Relaxed surfaces of BeMgAg5Al5Te12 (C2)

Miller indices refer to the conventional cell with roughly a = 8.8 Å, b = 12.1 Å, c = 13.9 Å, beta = 108.5°. A slab's termination, or an adsorbate's site, needn't be the most stable one. Unless it was free, the lattice is the bulk crystal's, which may come from another functional.

A (001) slab (5 Ag, 5 Al, 1 Be, 1 Mg and 12 Te atoms), relaxed in r2SCAN with the first 8 atoms held:
24
Lattice="7.5315 0 0 -2.2328 7.1929 0 0 0 25.8094" pbc="T T F"
Te -1.137 6.225 11.555
Ag 3.736 0.014 11.671
Al 6.321 3.492 11.697
Te 3.869 2.777 11.832
Al -0.012 0.053 13.8
Te 0.088 2.673 13.846
Te 2.801 6.402 14.036
Ag 2.713 3.635 14.2
Te 3.685 2.632 6.969
Te -1.11 6.478 7.471
Ag 5.969 3.79 7.919
Al 3.415 0.32 7.963
Mg 2.724 3.545 9.423
Te 2.959 6.351 9.415
Be 0.003 0.022 9.504
Te 0.108 2.488 9.657
Te -0.925 6.323 15.898
Al 3.757 0.083 16.182
Te 4.02 2.692 16.436
Ag -0.645 3.481 16.467
Ag 7.191 0.388 17.709
Al 2.08 3.775 17.761
Te 2.536 6.27 18.365
Te 0.148 2.745 18.988

A (10-1) slab (15 Ag, 15 Al, 3 Be, 3 Mg and 36 Te atoms), relaxed in r2SCAN with the first 24 atoms held:
72
Lattice="12.1276 0 0 0 14.0976 0 0 0 26.7533" pbc="T T F"
Te 4.524 7.497 11.439
Te 7.492 0.665 11.453
Ag 3.064 12.76 11.944
Ag 12.099 5.876 11.963
Al 6.105 5.486 12.059
Al 9.11 12.778 12.079
Te 4.607 3.303 12.61
Te 1.542 10.477 12.575
Te 10.66 3.628 12.706
Te 7.578 10.703 12.651
Be 6.119 1.41 13.377
Mg 12.106 1.41 13.377
Al 3.025 8.459 13.377
Ag 9.065 8.459 13.377
Te 10.66 13.29 14.047
Te 7.578 6.214 14.102
Te 4.607 13.614 14.143
Te 1.542 6.44 14.179
Al 9.11 4.14 14.675
Al 6.105 11.432 14.694
Ag 3.064 4.157 14.809
Ag 12.099 11.041 14.79
Te 7.492 2.155 15.3
Te 4.524 9.421 15.315
Te 10.539 5.915 7.2
Te 1.284 13.412 7.172
Te 7.367 8.74 7.885
Te 10.581 1.659 8.231
Te 4.175 1.96 8.178
Te 1.153 9.316 8.287
Al 2.42 11.585 8.422
Ag 6.016 3.717 8.729
Al 11.401 4.02 8.653
Ag 8.912 10.642 8.815
Al 9.079 7.146 8.935
Be 0.129 0.122 9.091
Mg 5.438 0.068 9.671
Ag 2.414 7.376 9.682
Te 1.501 4.757 9.806
Te 4.588 11.608 9.763
Te 10.693 12.214 10.013
Te 7.764 5.086 10.089
Al 3.029 2.702 10.402
Ag 9.327 2.718 10.435
Ag 6.438 9.44 10.388
Al 12.069 9.938 10.527
Te 1.441 0.735 11.112
Te 10.494 7.934 11.077
Te 1.441 2.085 15.641
Te 10.494 8.983 15.676
Al 12.069 6.979 16.227
Ag 9.327 0.102 16.318
Al 3.029 0.118 16.351
Ag 6.438 7.478 16.365
Te 10.693 4.703 16.74
Te 7.764 11.831 16.664
Te 1.501 12.16 16.947
Te 4.588 5.309 16.99
Mg 5.438 2.752 17.082
Ag 2.414 9.542 17.071
Be 0.129 2.698 17.662
Al 9.079 9.771 17.819
Ag 8.912 6.275 17.938
Ag 6.016 13.2 18.024
Al 11.401 12.897 18.1
Al 2.42 5.332 18.331
Te 10.581 1.161 18.522
Te 1.153 7.602 18.466
Te 4.175 0.86 18.575
Te 7.367 8.178 18.868
Te 1.284 3.506 19.581
Te 10.539 11.003 19.553

A (001) slab (5 Ag, 5 Al, 1 Be, 1 Mg and 12 Te atoms), relaxed in r2SCAN with the first 8 atoms held:
24
Lattice="7.5315 0 0 -2.2328 7.1929 0 0 0 26.0739" pbc="T T F"
Te 3.793 2.675 11.874
Al 3.838 0.121 12.009
Ag 6.393 3.621 12.035
Te -0.983 6.433 12.151
Te 2.927 6.381 14.09
Be 7.487 0.032 14.19
Mg 2.667 3.583 14.19
Te 0.072 2.506 14.29
Te 3.997 2.774 6.786
Te -1.204 6.271 7.764
Ag 3.473 0.486 8.155
Al 5.825 3.742 8.223
Ag 3.048 3.373 9.283
Te 0.171 2.699 9.69
Al 7.472 0.068 9.911
Te 2.797 6.258 9.92
Te -1.092 6.252 16.231
Te 3.888 2.591 16.4
Al 6.285 3.516 16.373
Ag 1.977 6.962 16.692
Al 6.928 0.2 17.905
Ag 2.292 4.037 18.047
Te -0.105 2.681 18.579
Te 2.837 6.381 19.259

A (20-1) slab (15 Ag, 15 Al, 3 Be, 3 Mg and 36 Te atoms), relaxed in r2SCAN with the first 24 atoms held:
72
Lattice="12.1276 0 0 -6.0638 13.3769 0 0 0 25.8674" pbc="T T F"
Te 10.671 2.039 11.667
Te 4.524 6.99 11.704
Ag -0.028 8.693 11.72
Te -1.468 11.061 11.727
Be 0.055 0 11.794
Mg 6.042 0 11.794
Al 0.041 4.283 11.835
Al 6.105 9.093 11.752
Te 4.596 2.316 11.86
Ag 6.035 4.684 11.868
Te -1.54 6.387 11.884
Te 4.607 11.338 11.921
Te 1.428 0.097 13.854
Al 3.046 2.178 13.89
Te 7.606 8.854 13.906
Ag 9.128 2.152 14.023
Te 1.514 4.327 14.004
Ag 3.001 6.686 14.027
Al 9.088 6.686 14.027
Ag -2.999 11.219 14.031
Te 7.606 4.517 14.149
Te 1.514 9.044 14.051
Al 3.046 11.193 14.165
Te 1.428 13.274 14.201
Te 4.373 11.082 6.574
Te -1.55 7.176 6.772
Te 4.719 1.944 7.15
Te 10.46 2.347 7.218
Te 4.454 6.315 7.405
Te -1.516 11.391 7.572
Mg 5.473 13.212 7.73
Ag -0.682 4.864 7.949
Ag 5.474 9 7.86
Al -0.409 9.009 8.035
Be 5.785 0.072 8.154
Al 5.586 4.117 8.209
Ag 3.608 11.151 9.196
Ag -2.607 6.826 9.302
Al 9.127 2.229 9.387
Te 7.694 -0.001 9.54
Ag 3.167 2.218 9.466
Te 1.689 8.959 9.519
Te 7.724 4.473 9.59
Al 3.009 6.672 9.55
Te 7.618 8.993 9.617
Te 1.491 4.512 9.656
Al -3.108 11.23 9.745
Te -4.669 13.352 9.735
Te 4.624 2.091 16.048
Te -1.443 6.854 16.103
Al 0.025 9.043 16.22
Te 4.667 11.035 16.161
Mg -0.003 0.036 16.324
Be 6.114 0.023 16.254
Al 6.015 4.394 16.254
Te 4.599 6.618 16.325
Te -1.423 11.306 16.32
Te 10.726 2.436 16.383
Ag 6.504 8.857 16.537
Ag 0.389 4.707 16.646
Al 8.581 2.214 17.694
Al 2.457 6.47 17.797
Ag 8.517 6.808 17.803
Ag 2.498 11.186 17.793
Ag 2.649 2.304 17.943
Al -3.469 11.118 17.989
Te 7.246 0.14 18.389
Te 7.355 4.355 18.497
Te 1.324 8.741 18.458
Te -4.572 13.292 18.669
Te 7.667 9.068 19.04
Te 1.601 4.516 19.108

A (12-2) slab (25 Ag, 25 Al, 5 Be, 5 Mg and 60 Te atoms), relaxed in r2SCAN with the first 24 atoms held:
120
Lattice="18.6045 0 0 -6.3925 17.8101 0 0 0 23.5321" pbc="T T F"
Te -1.416 11.064 11.574
Al 4.085 14.781 11.613
Al 4.107 1.62 11.696
Te 15.035 3.628 11.698
Te 0.383 5.282 11.724
Te 8.713 8.053 11.704
Ag -4.099 11.707 11.695
Te 2.417 12.741 11.701
Te 6.635 13.885 11.674
Te 10.856 15.7 11.678
Ag 8.125 16.278 11.691
Te -3.946 17.254 11.737
Be 12.176 17.797 11.709
Te 6.624 0.825 11.802
Al 8.074 3.01 11.826
Ag 12.376 4.46 11.771
Ag 16.348 6.116 11.843
Al 1.981 7.278 11.782
Mg 6.12 8.91 11.765
Te 12.814 9.51 11.76
Ag 10.15 10.422 11.76
Al -0.139 13.359 11.754
Te 4.523 6.603 11.946
Te 10.606 2.304 11.958
Te 2.536 12.716 6.66
Te 7.343 0.654 6.864
Te 11.074 2.458 6.994
Te 0.991 5.379 7.14
Te -1.399 10.796 7.118
Te 4.585 6.897 7.25
Te 8.644 8.403 7.165
Te 10.732 15.336 7.187
Te -3.467 16.735 7.197
Te 15.209 3.532 7.424
Te 12.643 9.65 7.526
Te 6.618 13.767 7.509
Ag 4.814 0.777 7.936
Al 4.083 14.192 7.94
Ag -6.019 17.268 7.942
Ag -1.569 5.564 7.959
Be 2.294 7.099 8.034
Al 6.205 8.69 8.019
Ag -3.835 11.474 8.048
Ag 0.107 12.949 7.959
Al 8.701 2.347 8.103
Al 12.786 4.037 8.088
Mg 8.256 15.91 8.139
Al 10.248 10.045 8.367
Ag 2.837 11.615 9.164
Ag 9.228 6.671 9.338
Al -0.971 9.661 9.341
Mg 1.086 3.795 9.41
Al 11.365 14.332 9.448
Ag 0.763 17.312 9.376
Ag 11.058 1.112 9.47
Te 3.682 2.828 9.46
Te 7.77 4.297 9.545
Ag 5 5.264 9.524
Te 11.962 6.015 9.482
Te -2.616 7.575 9.529
Al -3.289 15.72 9.509
Te 3.516 16.198 9.479
Te 13.785 0.199 9.583
Al 15.58 2.071 9.613
Al 13.468 8.209 9.559
Te 1.631 8.853 9.592
Te 5.612 10.6 9.595
Be 7.084 12.592 9.591
Te -4.777 13.497 9.628
Te -0.492 1.399 9.709
Te 9.58 12.157 9.675
Te -0.75 14.91 9.715
Te 18.077 1.339 13.736
Te 3.479 16.241 13.729
Al 15.442 2.062 13.779
Te -4.806 13.434 13.836
Te 13.824 0.037 13.885
Te 3.713 3.057 13.87
Be 5.046 5.169 13.91
Al 9.127 6.738 13.924
Al 13.12 8.031 13.915
Te 1.524 8.811 13.91
Te 5.36 10.462 13.924
Te -0.683 14.751 13.927
Ag 1.011 3.8 14.007
Te 7.505 4.548 13.955
Te 11.665 5.902 14.036
Al 11.231 0.689 14.053
Te 15.736 7.6 14.115
Ag -1.088 9.864 14.078
Te 9.524 11.867 14.058
Al 6.906 12.518 14.113
Mg 11.123 14.159 14.078
Ag -3.347 15.866 14.15
Ag 2.79 11.611 14.243
Ag 0.851 17.426 14.285
Al -1.951 5.449 15.153
Al 2.151 6.763 15.324
Be 10.17 9.972 15.287
Al 14.323 11.511 15.322
Ag 12.538 3.695 15.479
Ag 6.162 8.363 15.471
Ag 3.854 14.128 15.538
Ag 8.155 15.796 15.538
Ag 8.147 2.305 15.578
Al -0.17 12.835 15.562
Al 12.36 17.345 15.554
Mg 4.479 1.08 15.68
Te 15.241 3.48 15.98
Te 12.544 9.66 15.957
Te 4.525 6.204 16.077
Te 8.86 8.162 16.085
Te 10.793 1.82 16.278
Te 6.495 13.793 16.259
Te 0.327 5.241 16.366
Te -1.98 11.122 16.426
Te 10.75 15.604 16.405
Te -3.934 17.197 16.532
Te 1.998 12.441 16.731
Te 6.723 0.362 16.843
